Relaxed point defects in Zn2InAgTe4 (I-4)

Each is one defect in a periodic cell, named by the atoms that it adds and removes. Nearby atoms may have rearranged, and its site needn't be the most stable one. Unless it was free, the lattice is the bulk crystal's, which may come from another functional.

One Ag vacancy (Ag11In12Te48Zn24, charge -1), relaxed in r2SCAN:
95
Lattice="-9.4589 -9.4589 -6.2699 9.4589 -9.4589 -6.2699 6.3059 -6.3059 12.5398" pbc="T T T"
Te 1.445 -17.359 -10.945
Zn -0.011 -15.773 -9.385
Te 1.581 -14.309 -7.856
Te -1.6 -17.226 -7.85
In -6.306 -12.605 -6.274
In 6.287 -12.622 -6.255
Zn 3.133 -9.468 -6.272
Zn 9.443 -9.462 -6.273
In 0.04 -18.868 -6.22
Zn 3.082 -15.823 -6.221
Zn -3.089 -15.7 -6.215
In -0.047 -12.657 -6.222
Te 4.592 -20.493 -4.669
Te 4.578 -14.203 -4.67
Te -4.601 -11.029 -4.672
Te 1.692 -11.03 -4.678
Te 7.994 -11.019 -4.671
Te -1.704 -7.898 -4.673
Te 4.602 -7.9 -4.683
Te 1.567 -17.208 -4.557
Te -1.571 -14.317 -4.554
Zn 3.11 -18.851 -3.195
Zn -3.117 -12.673 -3.196
Ag 6.287 -15.763 -3.133
Zn 3.087 -12.651 -3.077
Zn 9.461 -12.6 -3.126
Ag -6.306 -9.46 -3.133
Ag 0 -9.463 -3.125
Ag 6.296 -9.456 -3.118
Zn -3.17 -6.317 -3.121
Zn 3.168 -6.289 -3.139
Te -1.446 -17.344 -1.718
Te 1.44 -14.189 -1.719
Te 1.561 -20.352 -1.604
Te 4.724 -17.459 -1.592
Te -4.734 -14.067 -1.593
Te 7.863 -14.064 -1.595
Te -1.565 -11.176 -1.604
Te 4.731 -11.173 -1.598
Te 11.044 -11.142 -1.577
Te -4.765 -7.759 -1.573
Te 1.571 -7.752 -1.597
Te -1.568 -4.85 -1.592
Te 4.761 -4.847 -1.578
In -3.103 -15.809 -0.059
In 3.097 -15.717 -0.053
Zn 0.056 -12.667 -0.061
Zn 6.282 -18.916 -0.009
In 9.457 -15.768 -0.005
Zn -6.291 -12.61 -0.007
Zn 6.31 -12.599 0.014
In -3.155 -9.477 -0.014
In 3.173 -9.452 0.007
Zn 0.001 -6.307 -0.001
Te 4.85 -20.486 1.596
Te 1.45 -17.356 1.577
Te 7.754 -17.361 1.591
Te -1.462 -14.168 1.575
Te 4.837 -14.181 1.578
Te 11.156 -14.172 1.588
Te 1.454 -11.06 1.571
Te 7.764 -11.037 1.592
Te -1.467 -7.865 1.588
Te 4.871 -7.86 1.596
Te 1.454 -4.74 1.599
Ag 3.144 -18.909 3.122
Ag 9.449 -18.922 3.148
Zn 0.002 -15.754 3.109
Zn 6.29 -15.769 3.132
Zn 12.619 -15.763 3.126
Ag -3.155 -12.611 3.122
Ag 3.161 -12.598 3.133
Ag 9.462 -12.603 3.135
Zn -0.004 -9.467 3.113
Ag 3.164 -6.308 3.139
Zn 6.367 -9.413 3.18
Te -1.592 -17.208 4.671
Te 4.716 -17.233 4.685
Te 11.024 -17.213 4.672
Te 1.593 -14.304 4.669
Te 7.888 -14.306 4.668
Te 14.199 -14.302 4.672
Te -1.597 -10.91 4.672
Te 4.731 -10.896 4.669
Te 1.587 -8.013 4.666
Zn 9.396 -9.411 6.211
Zn 3.148 -15.773 6.262
In -0.008 -12.615 6.267
In 6.302 -12.604 6.275
In 12.597 -12.597 6.26
Zn 3.156 -9.462 6.268
Te 4.618 -7.89 7.843
Te 1.691 -11.02 7.865
Te 8.008 -11.006 7.854
Ag 6.299 -9.452 9.405

Zn in place of one In atom (Ag12In11Te48Zn25, charge -1), relaxed in r2SCAN:
96
Lattice="-9.4589 -9.4589 -6.2699 9.4589 -9.4589 -6.2699 6.3059 -6.3059 12.5398" pbc="T T T"
Te 1.452 -17.354 -10.935
Zn -0.035 -15.799 -9.356
Te 1.6 -14.31 -7.867
Te -1.51 -17.301 -7.793
Zn 3.104 -22.018 -6.31
Zn -3.091 -15.815 -6.302
In 0.005 -12.626 -6.263
Zn -3.159 -9.463 -6.266
Zn 9.447 -9.459 -6.257
Zn 3.095 -15.82 -6.232
In 6.302 -12.611 -6.248
Te 1.61 -17.417 -4.761
Te 4.605 -20.51 -4.677
Te -1.7 -14.203 -4.665
Te 4.595 -14.218 -4.685
Te -4.619 -11.009 -4.665
Te 1.704 -11.015 -4.675
Te 7.994 -11.027 -4.669
Te -1.7 -7.892 -4.675
Te 4.619 -7.899 -4.671
Zn 3.117 -18.875 -3.193
Ag 0.038 -15.8 -3.171
Ag 6.305 -15.756 -3.123
Zn -3.161 -12.615 -3.136
Zn 3.164 -12.614 -3.136
Zn 9.496 -12.565 -3.087
Ag -6.341 -9.486 -3.093
Ag 0.002 -9.454 -3.128
Ag 6.331 -9.427 -3.099
Zn -3.162 -6.309 -3.123
Zn 3.165 -6.298 -3.137
Te 1.57 -20.37 -1.607
Te 4.734 -17.469 -1.606
Te -4.759 -14.055 -1.587
Te 1.558 -14.074 -1.604
Te 7.865 -14.065 -1.599
Te -1.562 -11.156 -1.596
Te 4.748 -11.16 -1.598
Te -4.754 -7.756 -1.594
Te 1.566 -7.75 -1.591
Te -1.562 -4.852 -1.585
Te 4.762 -4.862 -1.581
Te 10.97 -11.074 -1.518
In 3.145 -22.054 -0.007
Zn 0.004 -18.916 -0.018
Zn 6.287 -18.923 -0.004
In 3.167 -15.756 -0.007
In 9.456 -15.748 -0.004
Zn 0.003 -12.619 -0.009
Zn 6.36 -12.562 0.03
In -3.168 -9.457 -0.002
In 3.175 -9.456 -0.001
Zn 9.453 -9.464 -0.009
Zn 0.013 -6.294 0.016
In 3.163 -3.161 0.004
Te 7.846 -10.972 1.515
Te 4.855 -20.493 1.598
Te 1.457 -17.351 1.591
Te 7.758 -17.354 1.587
Te -1.459 -14.177 1.588
Te 4.867 -14.159 1.583
Te 11.16 -14.169 1.59
Te 1.454 -11.049 1.591
Te -1.459 -7.864 1.594
Te 4.857 -7.864 1.595
Te 1.453 -4.725 1.612
Ag 3.156 -18.922 3.136
Ag 9.455 -18.918 3.14
Zn -0.005 -15.764 3.135
Zn 6.311 -15.753 3.133
Zn 12.607 -15.756 3.126
Ag -3.162 -12.61 3.127
Ag 3.155 -12.613 3.139
Ag 9.434 -12.579 3.102
Zn -0.004 -9.458 3.136
Zn 6.356 -9.493 3.08
Ag 3.162 -6.309 3.131
Te -1.596 -17.219 4.683
Te 4.719 -17.216 4.678
Te 11.024 -17.22 4.675
Te 1.586 -14.307 4.68
Te 7.913 -14.3 4.67
Te 14.202 -14.308 4.675
Te -1.598 -10.915 4.674
Te 4.728 -10.904 4.66
Te 1.591 -8.003 4.674
Te 7.897 -7.997 4.667
In 6.302 -6.308 6.244
Zn 9.469 -15.759 6.269
In -0.022 -12.62 6.283
In 6.306 -12.609 6.259
Zn 3.155 -9.467 6.26
Te 1.694 -11.022 7.861
Te 8.005 -11.015 7.861
Te 4.602 -7.895 7.857
Ag 6.297 -9.455 9.409

One Zn vacancy (Ag12In12Te48Zn23, charge -2), relaxed in r2SCAN:
95
Lattice="-9.4589 -9.4589 -6.2699 9.4589 -9.4589 -6.2699 6.3059 -6.3059 12.5398" pbc="T T T"
Te 1.343 -17.415 -11.047
Zn 0.081 -15.799 -9.473
Te -1.587 -17.216 -7.899
Te 1.587 -14.308 -7.865
Zn 3.147 -15.765 -6.276
In 0.006 -12.61 -6.269
Zn -3.198 -9.458 -6.265
Zn 3.194 -9.455 -6.262
In 6.349 -12.552 -6.18
Te 8.105 -10.955 -4.783
Te 4.605 -20.521 -4.668
Te 1.683 -17.332 -4.689
Te -1.707 -14.206 -4.679
Te 4.593 -14.209 -4.681
Te -4.649 -11.025 -4.681
Te 1.697 -11.011 -4.671
Te -1.714 -7.894 -4.673
Te 4.632 -7.885 -4.677
Zn -3.189 -12.605 -3.16
Zn 9.359 -12.573 -3.203
Ag 6.372 -9.532 -3.21
Ag -6.383 -9.378 -3.202
Zn 3.135 -18.924 -3.14
Ag -0.007 -15.766 -3.133
Ag 6.295 -15.77 -3.143
Zn 3.148 -12.623 -3.135
Ag -0.019 -9.463 -3.125
Zn -3.151 -6.275 -3.12
Zn 3.173 -6.307 -3.15
Te 1.544 -20.364 -1.59
Te 4.74 -17.472 -1.6
Te -4.755 -14.068 -1.59
Te 1.554 -14.066 -1.584
Te 7.85 -14.067 -1.595
Te -1.581 -11.17 -1.591
Te 4.746 -11.151 -1.611
Te 11.036 -11.161 -1.633
Te -4.759 -7.763 -1.611
Te 1.553 -7.751 -1.598
Te 4.746 -4.859 -1.588
Te -1.577 -4.827 -1.582
In 3.203 -22.115 -0.09
In 3.087 -3.106 -0.093
Zn 6.303 -18.948 -0.001
In 3.145 -15.785 -0.001
In 9.444 -15.753 0.006
Zn -0.03 -12.63 0.021
Zn 6.284 -12.618 -0.004
Zn 12.585 -12.587 -0.02
In -3.173 -9.453 0.001
In 3.142 -9.463 -0.011
In 9.453 -9.465 -0.039
Zn -0.009 -6.278 0
Zn 6.314 -6.329 -0.026
Te 4.838 -20.492 1.581
Te 1.447 -17.362 1.594
Te 7.752 -17.364 1.596
Te -1.455 -14.176 1.632
Te 4.834 -14.176 1.601
Te 11.148 -14.162 1.585
Te 1.443 -11.05 1.599
Te 7.752 -11.049 1.584
Te -1.455 -7.871 1.59
Te 4.845 -7.87 1.594
Te 1.452 -4.728 1.586
Ag 3.158 -18.934 3.126
Zn 6.301 -15.77 3.143
Ag 9.45 -12.605 3.136
Zn 6.301 -9.46 3.136
Ag 3.132 -6.294 3.119
Ag 9.473 -18.905 3.157
Zn -0.044 -15.855 3.201
Zn 12.639 -15.665 3.195
Ag -3.235 -12.676 3.207
Ag 3.131 -12.616 3.166
Zn -0.027 -9.475 3.161
Te 4.702 -17.217 4.687
Te 11.034 -17.22 4.687
Te 1.565 -14.302 4.689
Te 7.898 -14.313 4.683
Te -1.594 -10.941 4.683
Te 4.709 -10.905 4.686
Te 1.581 -8.001 4.676
Te 7.878 -7.991 4.685
Te -1.662 -17.115 4.776
Te 14.255 -14.41 4.776
In 6.307 -12.613 6.281
Zn 9.443 -9.463 6.27
Zn 3.158 -9.425 6.296
In 6.292 -6.294 6.312
In -0.053 -12.662 6.367
Te 1.701 -11.005 7.862
Te 7.986 -11.008 7.881
Te 4.596 -7.884 7.902
Ag 6.364 -9.398 9.482
